Relaxed structures from a DFT study of these cases:
- a 2-atom Au cluster on bare wurtzite ZnO(10-10)
- a single Au adatom on bare wurtzite ZnO(10-10)
- a 3-atom Au cluster on bare wurtzite ZnO(10-10)
- a 4-atom Au cluster on bare wurtzite ZnO(10-10)
- a 5-atom Au cluster on bare wurtzite ZnO(10-10)
- a 6-atom Au cluster on bare wurtzite ZnO(10-10)

They can include metastable forms and reference structures, such as a clean host or a free molecule. Learned potentials proposed many of the starting structures, and made any amorphous part.

A slab (Au3O64Zn64, net moment 1 μB), relaxed in r2SCAN+rVV10 with the first 64 atoms held:
131
Lattice="12.9027 0 0 0 10.3924 0 0 0 27.8" pbc="T T F"
O 1.607 1.972 2
O 4.833 1.972 2
O 8.059 1.972 2
O 11.284 1.972 2
O 1.607 7.168 2
O 4.833 7.168 2
O 8.059 7.168 2
O 11.284 7.168 2
Zn 1.607 0.163 2.344
Zn 4.833 0.163 2.344
Zn 8.059 0.163 2.344
Zn 11.284 0.163 2.344
Zn 1.607 5.359 2.344
Zn 4.833 5.359 2.344
Zn 8.059 5.359 2.344
Zn 11.284 5.359 2.344
Zn 3.22 2.578 2.815
Zn 6.446 2.578 2.815
Zn 9.671 2.578 2.815
Zn 12.897 2.578 2.815
Zn 3.22 7.774 2.815
Zn 6.446 7.774 2.815
Zn 9.671 7.774 2.815
Zn 12.897 7.774 2.815
O 3.22 4.541 2.964
O 6.446 4.541 2.964
O 9.671 4.541 2.964
O 12.897 4.541 2.964
O 3.22 9.737 2.964
O 6.446 9.737 2.964
O 9.671 9.737 2.964
O 12.897 9.737 2.964
O 3.22 1.941 4.765
O 6.446 1.941 4.765
O 9.671 1.941 4.765
O 12.897 1.941 4.765
O 3.22 7.137 4.765
O 6.446 7.137 4.765
O 9.671 7.137 4.765
O 12.897 7.137 4.765
Zn 3.22 5.179 4.878
Zn 6.446 5.179 4.878
Zn 9.671 5.179 4.878
Zn 12.897 5.179 4.878
Zn 3.22 10.376 4.878
Zn 6.446 10.376 4.878
Zn 9.671 10.376 4.878
Zn 12.897 10.376 4.878
Zn 1.607 2.556 5.675
Zn 4.833 2.556 5.675
Zn 8.059 2.556 5.675
Zn 11.284 2.556 5.675
Zn 1.607 7.752 5.675
Zn 4.833 7.752 5.675
Zn 8.059 7.752 5.675
Zn 11.284 7.752 5.675
O 1.607 4.53 5.758
O 4.833 4.53 5.758
O 8.059 4.53 5.758
O 11.284 4.53 5.758
O 1.607 9.726 5.758
O 4.833 9.726 5.758
O 8.059 9.726 5.758
O 11.284 9.726 5.758
O 8.057 7.133 7.55
O 1.609 1.931 7.559
O 4.826 1.935 7.56
O 8.051 1.938 7.561
O 11.297 1.933 7.557
Zn 1.601 5.162 7.648
Zn 4.828 5.169 7.634
Zn 8.064 5.171 7.627
Zn 11.289 5.16 7.637
O 1.593 7.136 7.577
O 4.851 7.14 7.577
O 11.281 7.126 7.553
Zn 1.609 10.343 7.642
Zn 4.822 10.348 7.638
Zn 11.303 10.348 7.637
Zn 8.05 10.352 7.633
Zn 0.001 2.584 8.445
Zn 3.215 2.584 8.442
Zn 6.437 2.572 8.437
Zn 9.678 2.555 8.43
Zn 9.669 7.801 8.447
O 6.453 4.535 8.546
O 9.665 4.513 8.537
Zn 3.221 7.771 8.451
Zn 6.479 7.791 8.483
Zn 12.866 7.762 8.494
O 0.002 9.724 8.548
O 6.438 9.749 8.542
O 9.673 9.757 8.516
O 3.224 4.543 8.559
O 12.892 4.542 8.571
O 3.219 9.731 8.556
O 0.007 1.915 10.348
O 9.68 1.918 10.348
O 9.66 7.135 10.283
O 3.217 1.935 10.355
O 6.428 1.936 10.359
Zn 6.398 5.215 10.422
Zn 9.739 5.204 10.413
O 3.229 7.14 10.373
O 12.847 7.145 10.407
O 6.499 7.166 10.386
Zn 3.218 5.178 10.512
Zn 12.879 5.183 10.53
Zn 0.005 10.331 10.491
Zn 6.442 10.331 10.489
Zn 9.668 10.31 10.463
Zn 3.22 10.355 10.505
Zn 8.063 2.639 10.978
Zn 11.301 2.713 10.978
Zn 1.602 2.753 10.973
Zn 4.817 2.756 10.98
Zn 1.588 7.928 10.987
Zn 4.86 7.941 10.998
Zn 11.229 7.87 11.247
O 8.062 4.505 11.277
O 11.261 4.523 11.327
O 1.603 4.563 11.321
O 4.851 4.568 11.323
Zn 8.13 7.879 11.302
O 1.614 9.744 11.323
O 4.83 9.758 11.326
O 8.056 9.756 11.289
O 11.286 9.755 11.278
Au 8.024 5.767 12.932
Au 9.853 7.774 13.39
Au 7.602 7.436 14.795

A slab (Au3O64Zn64, net moment 1 μB), relaxed in r2SCAN+rVV10 with the first 64 atoms held:
131
Lattice="12.9027 0 0 0 10.3924 0 0 0 27.8" pbc="T T F"
O 1.607 1.972 2
O 4.833 1.972 2
O 8.059 1.972 2
O 11.284 1.972 2
O 1.607 7.168 2
O 4.833 7.168 2
O 8.059 7.168 2
O 11.284 7.168 2
Zn 1.607 0.163 2.344
Zn 4.833 0.163 2.344
Zn 8.059 0.163 2.344
Zn 11.284 0.163 2.344
Zn 1.607 5.359 2.344
Zn 4.833 5.359 2.344
Zn 8.059 5.359 2.344
Zn 11.284 5.359 2.344
Zn 3.22 2.578 2.815
Zn 6.446 2.578 2.815
Zn 9.671 2.578 2.815
Zn 12.897 2.578 2.815
Zn 3.22 7.774 2.815
Zn 6.446 7.774 2.815
Zn 9.671 7.774 2.815
Zn 12.897 7.774 2.815
O 3.22 4.541 2.964
O 6.446 4.541 2.964
O 9.671 4.541 2.964
O 12.897 4.541 2.964
O 3.22 9.737 2.964
O 6.446 9.737 2.964
O 9.671 9.737 2.964
O 12.897 9.737 2.964
O 3.22 1.941 4.765
O 6.446 1.941 4.765
O 9.671 1.941 4.765
O 12.897 1.941 4.765
O 3.22 7.137 4.765
O 6.446 7.137 4.765
O 9.671 7.137 4.765
O 12.897 7.137 4.765
Zn 3.22 5.179 4.878
Zn 6.446 5.179 4.878
Zn 9.671 5.179 4.878
Zn 12.897 5.179 4.878
Zn 3.22 10.376 4.878
Zn 6.446 10.376 4.878
Zn 9.671 10.376 4.878
Zn 12.897 10.376 4.878
Zn 1.607 2.556 5.675
Zn 4.833 2.556 5.675
Zn 8.059 2.556 5.675
Zn 11.284 2.556 5.675
Zn 1.607 7.752 5.675
Zn 4.833 7.752 5.675
Zn 8.059 7.752 5.675
Zn 11.284 7.752 5.675
O 1.607 4.53 5.758
O 4.833 4.53 5.758
O 8.059 4.53 5.758
O 11.284 4.53 5.758
O 1.607 9.726 5.758
O 4.833 9.726 5.758
O 8.059 9.726 5.758
O 11.284 9.726 5.758
O 8.056 7.133 7.55
O 1.608 1.931 7.559
O 4.827 1.935 7.56
O 8.05 1.938 7.56
O 11.297 1.933 7.557
Zn 1.601 5.162 7.648
Zn 4.829 5.17 7.634
Zn 8.063 5.171 7.627
Zn 11.289 5.16 7.636
O 1.594 7.136 7.577
O 4.853 7.141 7.577
O 11.282 7.126 7.552
Zn 1.608 10.343 7.642
Zn 4.823 10.347 7.639
Zn 11.304 10.348 7.636
Zn 8.048 10.353 7.633
Zn 0.001 2.585 8.445
Zn 3.215 2.584 8.442
Zn 6.437 2.573 8.438
Zn 9.678 2.553 8.43
Zn 9.669 7.803 8.443
O 6.453 4.536 8.547
O 9.665 4.511 8.533
Zn 3.221 7.772 8.45
Zn 6.48 7.79 8.488
Zn 12.867 7.761 8.494
O 0.001 9.723 8.549
O 6.438 9.748 8.543
O 9.673 9.759 8.515
O 3.224 4.544 8.559
O 12.892 4.543 8.571
O 3.219 9.732 8.555
O 0.007 1.915 10.349
O 9.678 1.918 10.349
O 9.665 7.133 10.276
O 3.216 1.936 10.355
O 6.431 1.937 10.36
Zn 6.395 5.217 10.425
Zn 9.742 5.204 10.407
O 3.23 7.141 10.372
O 12.847 7.145 10.408
O 6.501 7.166 10.393
Zn 3.218 5.178 10.512
Zn 12.878 5.183 10.531
Zn 0.004 10.331 10.492
Zn 6.445 10.332 10.491
Zn 9.666 10.311 10.462
Zn 3.217 10.357 10.504
Zn 8.063 2.649 10.977
Zn 11.3 2.712 10.977
Zn 1.602 2.756 10.973
Zn 4.817 2.754 10.98
Zn 1.589 7.928 10.986
Zn 4.86 7.946 10.995
Zn 11.227 7.873 11.242
O 8.062 4.515 11.274
O 11.261 4.522 11.327
O 1.603 4.565 11.32
O 4.849 4.566 11.323
Zn 8.136 7.87 11.303
O 1.613 9.743 11.323
O 8.056 9.749 11.286
O 4.83 9.762 11.324
O 11.284 9.759 11.281
Au 8.069 5.75 12.949
Au 9.835 7.821 13.378
Au 7.737 7.285 14.941

A slab (Au3O64Zn64, net moment 1 μB), relaxed in PBEsol with the first 64 atoms held:
131
Lattice="12.9027 0 0 0 10.3924 0 0 0 27.8" pbc="T T F"
O 1.607 1.972 2
O 4.833 1.972 2
O 8.059 1.972 2
O 11.284 1.972 2
O 1.607 7.168 2
O 4.833 7.168 2
O 8.059 7.168 2
O 11.284 7.168 2
Zn 1.607 0.163 2.344
Zn 4.833 0.163 2.344
Zn 8.059 0.163 2.344
Zn 11.284 0.163 2.344
Zn 1.607 5.359 2.344
Zn 4.833 5.359 2.344
Zn 8.059 5.359 2.344
Zn 11.284 5.359 2.344
Zn 3.22 2.578 2.815
Zn 6.446 2.578 2.815
Zn 9.671 2.578 2.815
Zn 12.897 2.578 2.815
Zn 3.22 7.774 2.815
Zn 6.446 7.774 2.815
Zn 9.671 7.774 2.815
Zn 12.897 7.774 2.815
O 3.22 4.541 2.964
O 6.446 4.541 2.964
O 9.671 4.541 2.964
O 12.897 4.541 2.964
O 3.22 9.737 2.964
O 6.446 9.737 2.964
O 9.671 9.737 2.964
O 12.897 9.737 2.964
O 3.22 1.941 4.765
O 6.446 1.941 4.765
O 9.671 1.941 4.765
O 12.897 1.941 4.765
O 3.22 7.137 4.765
O 6.446 7.137 4.765
O 9.671 7.137 4.765
O 12.897 7.137 4.765
Zn 3.22 5.179 4.878
Zn 6.446 5.179 4.878
Zn 9.671 5.179 4.878
Zn 12.897 5.179 4.878
Zn 3.22 10.376 4.878
Zn 6.446 10.376 4.878
Zn 9.671 10.376 4.878
Zn 12.897 10.376 4.878
Zn 1.607 2.556 5.675
Zn 4.833 2.556 5.675
Zn 8.059 2.556 5.675
Zn 11.284 2.556 5.675
Zn 1.607 7.752 5.675
Zn 4.833 7.752 5.675
Zn 8.059 7.752 5.675
Zn 11.284 7.752 5.675
O 1.607 4.53 5.758
O 4.833 4.53 5.758
O 8.059 4.53 5.758
O 11.284 4.53 5.758
O 1.607 9.726 5.758
O 4.833 9.726 5.758
O 8.059 9.726 5.758
O 11.284 9.726 5.758
O 4.833 1.933 7.549
O 1.618 1.933 7.568
O 8.047 1.933 7.568
O 11.284 1.933 7.569
Zn 1.585 5.167 7.628
Zn 4.833 5.165 7.627
Zn 8.08 5.167 7.628
Zn 11.284 5.151 7.649
O 1.622 7.143 7.574
O 4.833 7.137 7.562
O 8.044 7.143 7.574
O 11.284 7.129 7.569
Zn 1.613 10.352 7.649
Zn 4.833 10.36 7.634
Zn 8.053 10.352 7.649
Zn 11.284 10.348 7.652
Zn 0.003 2.574 8.456
Zn 3.243 2.569 8.478
Zn 6.423 2.57 8.478
Zn 9.663 2.575 8.456
O 3.209 4.535 8.506
O 6.456 4.536 8.506
Zn -0.001 7.774 8.457
Zn 3.243 7.786 8.483
Zn 6.423 7.786 8.483
Zn 9.666 7.773 8.457
O 9.672 4.537 8.566
O 12.896 4.537 8.566
O 0 9.734 8.567
O 3.234 9.747 8.582
O 6.431 9.747 8.582
O 9.666 9.734 8.567
O 0.003 1.931 10.376
O 3.268 1.933 10.364
O 6.398 1.933 10.364
O 9.663 1.931 10.376
Zn 3.125 5.181 10.389
Zn 6.541 5.181 10.39
O 0.001 7.122 10.376
O 3.23 7.147 10.377
O 6.437 7.147 10.377
O 9.665 7.122 10.377
Zn 9.674 5.153 10.527
Zn 12.894 5.153 10.526
Zn 0.002 10.359 10.525
Zn 3.229 10.352 10.506
Zn 6.436 10.352 10.506
Zn 9.664 10.359 10.525
Zn 1.644 2.722 10.983
Zn 8.022 2.721 10.983
Zn 11.285 2.753 10.972
Zn 1.612 7.958 10.988
Zn 8.054 7.959 10.988
Zn 11.284 7.952 10.967
O 4.833 4.557 11.086
O 1.609 4.538 11.333
O 8.056 4.537 11.333
O 11.284 9.757 11.336
Zn 4.833 2.643 11.375
O 11.284 4.557 11.352
Zn 4.833 7.657 11.395
O 4.833 9.585 11.426
O 1.622 9.766 11.354
O 8.044 9.766 11.354
Au 4.834 0.67 12.944
Au 4.833 5.604 12.991
Au 4.835 3.024 13.933

A slab (Au3O64Zn64, net moment 1 μB), relaxed in rev-vdW-DF2 with the first 64 atoms held:
131
Lattice="12.9027 0 0 0 10.3924 0 0 0 27.8" pbc="T T F"
O 1.607 1.972 2
O 4.833 1.972 2
O 8.059 1.972 2
O 11.284 1.972 2
O 1.607 7.168 2
O 4.833 7.168 2
O 8.059 7.168 2
O 11.284 7.168 2
Zn 1.607 0.163 2.344
Zn 4.833 0.163 2.344
Zn 8.059 0.163 2.344
Zn 11.284 0.163 2.344
Zn 1.607 5.359 2.344
Zn 4.833 5.359 2.344
Zn 8.059 5.359 2.344
Zn 11.284 5.359 2.344
Zn 3.22 2.578 2.815
Zn 6.446 2.578 2.815
Zn 9.671 2.578 2.815
Zn 12.897 2.578 2.815
Zn 3.22 7.774 2.815
Zn 6.446 7.774 2.815
Zn 9.671 7.774 2.815
Zn 12.897 7.774 2.815
O 3.22 4.541 2.964
O 6.446 4.541 2.964
O 9.671 4.541 2.964
O 12.897 4.541 2.964
O 3.22 9.737 2.964
O 6.446 9.737 2.964
O 9.671 9.737 2.964
O 12.897 9.737 2.964
O 3.22 1.941 4.765
O 6.446 1.941 4.765
O 9.671 1.941 4.765
O 12.897 1.941 4.765
O 3.22 7.137 4.765
O 6.446 7.137 4.765
O 9.671 7.137 4.765
O 12.897 7.137 4.765
Zn 3.22 5.179 4.878
Zn 6.446 5.179 4.878
Zn 9.671 5.179 4.878
Zn 12.897 5.179 4.878
Zn 3.22 10.376 4.878
Zn 6.446 10.376 4.878
Zn 9.671 10.376 4.878
Zn 12.897 10.376 4.878
Zn 1.607 2.556 5.675
Zn 4.833 2.556 5.675
Zn 8.059 2.556 5.675
Zn 11.284 2.556 5.675
Zn 1.607 7.752 5.675
Zn 4.833 7.752 5.675
Zn 8.059 7.752 5.675
Zn 11.284 7.752 5.675
O 1.607 4.53 5.758
O 4.833 4.53 5.758
O 8.059 4.53 5.758
O 11.284 4.53 5.758
O 1.607 9.726 5.758
O 4.833 9.726 5.758
O 8.059 9.726 5.758
O 11.284 9.726 5.758
O 1.619 1.936 7.592
O 4.833 1.935 7.573
O 8.047 1.936 7.592
O 11.284 1.936 7.592
O 1.62 7.143 7.594
O 4.833 7.136 7.581
O 8.046 7.143 7.594
O 11.284 7.131 7.591
Zn 11.284 5.142 7.676
Zn 1.586 5.156 7.653
Zn 4.833 5.154 7.651
Zn 8.079 5.156 7.653
Zn 1.608 10.344 7.671
Zn 8.058 10.344 7.671
Zn 11.284 10.339 7.677
Zn 4.833 10.351 7.656
Zn 0.003 2.563 8.516
Zn 3.244 2.553 8.542
Zn 6.422 2.553 8.542
Zn 9.662 2.563 8.516
Zn 0 7.76 8.517
Zn 3.242 7.77 8.537
Zn 6.424 7.77 8.537
Zn 9.666 7.76 8.517
O 3.211 4.533 8.565
O 6.455 4.533 8.565
O 9.671 4.539 8.628
O 12.897 4.539 8.628
O -0.001 9.735 8.628
O 3.232 9.745 8.629
O 6.434 9.745 8.629
O 9.667 9.734 8.628
O 3.232 7.142 10.446
O 6.434 7.142 10.446
O 0.006 1.93 10.454
O 3.275 1.932 10.451
O 6.391 1.932 10.451
O 9.661 1.93 10.453
Zn 3.132 5.165 10.463
Zn 6.534 5.165 10.464
O 0.003 7.121 10.454
O 9.663 7.121 10.455
Zn 9.671 5.141 10.609
Zn 12.896 5.141 10.608
Zn 0.003 10.347 10.604
Zn 3.225 10.339 10.564
Zn 6.44 10.34 10.563
Zn 9.664 10.347 10.604
Zn 1.647 2.7 11.132
Zn 8.019 2.699 11.132
Zn 11.285 2.727 11.124
Zn 1.618 7.933 11.134
Zn 8.047 7.934 11.134
Zn 11.284 7.926 11.118
O 4.832 4.557 11.227
Zn 4.833 2.631 11.512
O 1.618 4.536 11.45
O 8.047 4.535 11.451
O 11.284 4.552 11.47
Zn 4.833 7.651 11.503
O 4.833 9.59 11.506
O 1.628 9.762 11.468
O 8.038 9.763 11.467
O 11.284 9.752 11.454
Au 4.834 0.633 13.094
Au 4.833 5.644 13.155
Au 4.835 3.001 14.108

A slab (Au3O64Zn64, net moment 1 μB), relaxed in PBEsol with the first 64 atoms held:
131
Lattice="12.9027 0 0 0 10.3924 0 0 0 27.8" pbc="T T F"
O 1.607 1.972 2
O 4.833 1.972 2
O 8.059 1.972 2
O 11.284 1.972 2
O 1.607 7.168 2
O 4.833 7.168 2
O 8.059 7.168 2
O 11.284 7.168 2
Zn 1.607 0.163 2.344
Zn 4.833 0.163 2.344
Zn 8.059 0.163 2.344
Zn 11.284 0.163 2.344
Zn 1.607 5.359 2.344
Zn 4.833 5.359 2.344
Zn 8.059 5.359 2.344
Zn 11.284 5.359 2.344
Zn 3.22 2.578 2.815
Zn 6.446 2.578 2.815
Zn 9.671 2.578 2.815
Zn 12.897 2.578 2.815
Zn 3.22 7.774 2.815
Zn 6.446 7.774 2.815
Zn 9.671 7.774 2.815
Zn 12.897 7.774 2.815
O 3.22 4.541 2.964
O 6.446 4.541 2.964
O 9.671 4.541 2.964
O 12.897 4.541 2.964
O 3.22 9.737 2.964
O 6.446 9.737 2.964
O 9.671 9.737 2.964
O 12.897 9.737 2.964
O 3.22 1.941 4.765
O 6.446 1.941 4.765
O 9.671 1.941 4.765
O 12.897 1.941 4.765
O 3.22 7.137 4.765
O 6.446 7.137 4.765
O 9.671 7.137 4.765
O 12.897 7.137 4.765
Zn 3.22 5.179 4.878
Zn 6.446 5.179 4.878
Zn 9.671 5.179 4.878
Zn 12.897 5.179 4.878
Zn 3.22 10.376 4.878
Zn 6.446 10.376 4.878
Zn 9.671 10.376 4.878
Zn 12.897 10.376 4.878
Zn 1.607 2.556 5.675
Zn 4.833 2.556 5.675
Zn 8.059 2.556 5.675
Zn 11.284 2.556 5.675
Zn 1.607 7.752 5.675
Zn 4.833 7.752 5.675
Zn 8.059 7.752 5.675
Zn 11.284 7.752 5.675
O 1.607 4.53 5.758
O 4.833 4.53 5.758
O 8.059 4.53 5.758
O 11.284 4.53 5.758
O 1.607 9.726 5.758
O 4.833 9.726 5.758
O 8.059 9.726 5.758
O 11.284 9.726 5.758
O 1.607 1.929 7.563
O 4.829 1.935 7.566
O 8.048 1.938 7.564
O 11.296 1.934 7.562
Zn 4.831 5.168 7.64
Zn 8.06 5.17 7.631
Zn 11.29 5.159 7.639
O 1.594 7.136 7.58
O 4.856 7.141 7.584
O 8.053 7.134 7.554
O 11.285 7.127 7.554
Zn 1.604 10.341 7.648
Zn 4.824 10.345 7.645
Zn 11.304 10.348 7.64
Zn 8.047 10.351 7.637
Zn 1.602 5.161 7.651
Zn 9.675 2.549 8.44
Zn 3.215 2.583 8.449
Zn 9.669 7.806 8.439
Zn 0.001 2.584 8.455
Zn 6.438 2.574 8.452
O 9.664 4.51 8.538
Zn 3.223 7.771 8.456
Zn 6.481 7.788 8.506
Zn 12.869 7.761 8.502
O 9.674 9.763 8.528
O 3.224 4.545 8.568
O 6.454 4.54 8.567
O 12.892 4.544 8.58
O 3.217 9.733 8.564
O 6.439 9.749 8.558
O 12.9 9.726 8.568
O 9.674 7.128 10.268
O 0.006 1.909 10.364
O 3.212 1.933 10.367
O 6.439 1.937 10.382
O 9.671 1.919 10.368
Zn 9.752 5.202 10.409
O 3.231 7.136 10.383
O 12.846 7.145 10.422
O 6.503 7.165 10.421
Zn 3.217 5.174 10.526
Zn 6.386 5.219 10.454
Zn 12.88 5.182 10.544
Zn -0.001 10.327 10.519
Zn 6.45 10.331 10.512
Zn 9.66 10.311 10.478
Zn 3.212 10.356 10.518
Zn 8.064 2.683 10.986
Zn 11.299 2.721 10.973
Zn 1.6 2.77 10.968
Zn 4.816 2.76 10.974
Zn 1.591 7.939 10.98
Zn 4.856 7.965 10.984
Zn 11.222 7.886 11.231
O 8.059 4.548 11.309
O 11.263 4.526 11.348
O 1.602 4.572 11.346
O 4.841 4.566 11.35
Zn 8.149 7.854 11.316
O 8.057 9.739 11.308
O 4.828 9.775 11.344
O 11.274 9.772 11.329
O 1.611 9.748 11.35
Au 8.279 5.722 12.999
Au 9.812 7.948 13.361
Au 8.28 6.906 15.25

A slab (Au3O64Zn64, net moment 1 μB), relaxed in rev-vdW-DF2 with the first 64 atoms held:
131
Lattice="12.9027 0 0 0 10.3924 0 0 0 27.8" pbc="T T F"
O 1.607 1.972 2
O 4.833 1.972 2
O 8.059 1.972 2
O 11.284 1.972 2
O 1.607 7.168 2
O 4.833 7.168 2
O 8.059 7.168 2
O 11.284 7.168 2
Zn 1.607 0.163 2.344
Zn 4.833 0.163 2.344
Zn 8.059 0.163 2.344
Zn 11.284 0.163 2.344
Zn 1.607 5.359 2.344
Zn 4.833 5.359 2.344
Zn 8.059 5.359 2.344
Zn 11.284 5.359 2.344
Zn 3.22 2.578 2.815
Zn 6.446 2.578 2.815
Zn 9.671 2.578 2.815
Zn 12.897 2.578 2.815
Zn 3.22 7.774 2.815
Zn 6.446 7.774 2.815
Zn 9.671 7.774 2.815
Zn 12.897 7.774 2.815
O 3.22 4.541 2.964
O 6.446 4.541 2.964
O 9.671 4.541 2.964
O 12.897 4.541 2.964
O 3.22 9.737 2.964
O 6.446 9.737 2.964
O 9.671 9.737 2.964
O 12.897 9.737 2.964
O 3.22 1.941 4.765
O 6.446 1.941 4.765
O 9.671 1.941 4.765
O 12.897 1.941 4.765
O 3.22 7.137 4.765
O 6.446 7.137 4.765
O 9.671 7.137 4.765
O 12.897 7.137 4.765
Zn 3.22 5.179 4.878
Zn 6.446 5.179 4.878
Zn 9.671 5.179 4.878
Zn 12.897 5.179 4.878
Zn 3.22 10.376 4.878
Zn 6.446 10.376 4.878
Zn 9.671 10.376 4.878
Zn 12.897 10.376 4.878
Zn 1.607 2.556 5.675
Zn 4.833 2.556 5.675
Zn 8.059 2.556 5.675
Zn 11.284 2.556 5.675
Zn 1.607 7.752 5.675
Zn 4.833 7.752 5.675
Zn 8.059 7.752 5.675
Zn 11.284 7.752 5.675
O 1.607 4.53 5.758
O 4.833 4.53 5.758
O 8.059 4.53 5.758
O 11.284 4.53 5.758
O 1.607 9.726 5.758
O 4.833 9.726 5.758
O 8.059 9.726 5.758
O 11.284 9.726 5.758
O 1.608 1.932 7.585
O 4.827 1.936 7.585
O 8.052 1.938 7.584
O 11.296 1.934 7.582
O 1.594 7.137 7.602
O 4.852 7.142 7.603
O 8.057 7.136 7.577
O 11.28 7.129 7.58
Zn 1.602 5.152 7.678
Zn 4.827 5.159 7.663
Zn 8.064 5.161 7.655
Zn 11.29 5.151 7.665
Zn 1.608 10.332 7.671
Zn 4.823 10.336 7.668
Zn 8.05 10.341 7.661
Zn 11.302 10.337 7.664
Zn 9.677 2.542 8.497
Zn 0 2.571 8.512
Zn 3.215 2.57 8.51
Zn 6.439 2.558 8.504
Zn 3.221 7.758 8.518
Zn 9.669 7.782 8.522
O 3.224 4.545 8.63
O 6.453 4.536 8.613
O 9.665 4.515 8.603
O 12.892 4.544 8.641
Zn 12.868 7.748 8.56
Zn 6.478 7.775 8.554
O 0 9.725 8.619
O 3.219 9.733 8.626
O 6.439 9.748 8.611
O 9.673 9.755 8.585
O 0.006 1.91 10.437
O 3.217 1.929 10.444
O 6.429 1.93 10.447
O 9.679 1.912 10.435
O 9.658 7.134 10.382
Zn 6.396 5.199 10.51
Zn 9.741 5.191 10.5
O 3.229 7.134 10.461
O 12.846 7.141 10.496
O 6.504 7.16 10.48
Zn 3.218 5.162 10.607
Zn 12.88 5.169 10.625
Zn 0.005 10.315 10.585
Zn 3.219 10.339 10.599
Zn 6.442 10.314 10.581
Zn 9.666 10.292 10.552
Zn 8.063 2.622 11.127
Zn 1.602 2.74 11.116
Zn 4.817 2.742 11.123
Zn 11.299 2.701 11.12
Zn 1.588 7.917 11.13
Zn 4.861 7.929 11.138
O 8.063 4.506 11.417
Zn 11.23 7.858 11.386
O 8.056 9.759 11.425
O 11.283 9.761 11.418
O 11.257 4.525 11.466
O 1.603 4.562 11.465
O 4.854 4.569 11.464
Zn 8.129 7.866 11.452
O 1.613 9.746 11.467
O 4.831 9.759 11.468
Au 8.024 5.751 13.102
Au 9.854 7.791 13.554
Au 7.609 7.4 15.022

A slab (Au4O64Zn64), relaxed in r2SCAN+rVV10 with the first 64 atoms held:
132
Lattice="12.9027 0 0 0 10.3924 0 0 0 27.8" pbc="T T F"
O 1.607 1.972 2
O 4.833 1.972 2
O 8.059 1.972 2
O 11.284 1.972 2
O 1.607 7.168 2
O 4.833 7.168 2
O 8.059 7.168 2
O 11.284 7.168 2
Zn 1.607 0.163 2.344
Zn 4.833 0.163 2.344
Zn 8.059 0.163 2.344
Zn 11.284 0.163 2.344
Zn 1.607 5.359 2.344
Zn 4.833 5.359 2.344
Zn 8.059 5.359 2.344
Zn 11.284 5.359 2.344
Zn 3.22 2.578 2.815
Zn 6.446 2.578 2.815
Zn 9.671 2.578 2.815
Zn 12.897 2.578 2.815
Zn 3.22 7.774 2.815
Zn 6.446 7.774 2.815
Zn 9.671 7.774 2.815
Zn 12.897 7.774 2.815
O 3.22 4.541 2.964
O 6.446 4.541 2.964
O 9.671 4.541 2.964
O 12.897 4.541 2.964
O 3.22 9.737 2.964
O 6.446 9.737 2.964
O 9.671 9.737 2.964
O 12.897 9.737 2.964
O 3.22 1.941 4.765
O 6.446 1.941 4.765
O 9.671 1.941 4.765
O 12.897 1.941 4.765
O 3.22 7.137 4.765
O 6.446 7.137 4.765
O 9.671 7.137 4.765
O 12.897 7.137 4.765
Zn 3.22 5.179 4.878
Zn 6.446 5.179 4.878
Zn 9.671 5.179 4.878
Zn 12.897 5.179 4.878
Zn 3.22 10.376 4.878
Zn 6.446 10.376 4.878
Zn 9.671 10.376 4.878
Zn 12.897 10.376 4.878
Zn 1.607 2.556 5.675
Zn 4.833 2.556 5.675
Zn 8.059 2.556 5.675
Zn 11.284 2.556 5.675
Zn 1.607 7.752 5.675
Zn 4.833 7.752 5.675
Zn 8.059 7.752 5.675
Zn 11.284 7.752 5.675
O 1.607 4.53 5.758
O 4.833 4.53 5.758
O 8.059 4.53 5.758
O 11.284 4.53 5.758
O 1.607 9.726 5.758
O 4.833 9.726 5.758
O 8.059 9.726 5.758
O 11.284 9.726 5.758
O 4.827 1.922 7.536
O 1.6 1.942 7.56
O 8.07 1.933 7.554
O 11.278 1.943 7.591
Zn 8.079 5.148 7.637
Zn 11.278 5.146 7.645
Zn 1.589 5.153 7.632
Zn 4.831 5.155 7.633
O 1.589 7.132 7.558
O 4.832 7.133 7.56
O 8.081 7.126 7.554
O 11.284 7.131 7.569
Zn 1.595 10.373 7.625
Zn 4.838 10.354 7.628
Zn 8.076 10.362 7.634
Zn 11.283 10.364 7.648
Zn 6.438 2.609 8.421
Zn 6.462 7.73 8.437
Zn 3.211 7.753 8.429
Zn 0.008 2.578 8.492
Zn 3.231 2.593 8.453
Zn 9.646 2.573 8.512
O 3.209 4.552 8.513
O 6.452 4.564 8.515
Zn 9.674 7.765 8.463
Zn 12.891 7.779 8.45
O 3.204 9.715 8.523
O 6.461 9.693 8.516
O 9.676 4.537 8.563
O 12.892 4.541 8.557
O 0.003 9.743 8.588
O 9.674 9.731 8.588
O 6.405 1.94 10.241
O 3.235 1.962 10.303
O 3.201 7.084 10.336
Zn 3.282 0.012 10.387
O 9.637 1.943 10.427
O 0.023 1.955 10.409
O 6.491 7.075 10.351
O 9.65 7.114 10.384
O 12.897 7.138 10.372
Zn 6.399 10.382 10.381
Zn 12.877 0.001 10.5
Zn 3.221 5.084 10.459
Zn 6.464 5.071 10.486
Zn 9.63 5.113 10.524
Zn 12.894 5.143 10.494
Zn 9.707 10.388 10.512
Zn 4.848 7.83 10.929
Zn 11.277 2.749 11.003
Zn 1.623 7.863 11.008
Zn 8.048 7.934 11.013
Zn 11.267 7.92 10.988
Zn 1.659 2.692 11.244
O 4.825 9.649 11.217
Zn 4.855 2.641 11.25
Zn 7.952 2.59 11.271
O 4.829 4.528 11.271
O 8.049 4.458 11.324
O 1.601 4.579 11.331
O 11.28 4.569 11.321
O 11.301 9.732 11.345
O 1.631 9.711 11.377
O 8.062 9.769 11.37
Au 2.203 0.709 12.887
Au 6.996 0.7 12.901
Au 4.786 1.719 13.61
Au 2.535 3.102 13.743
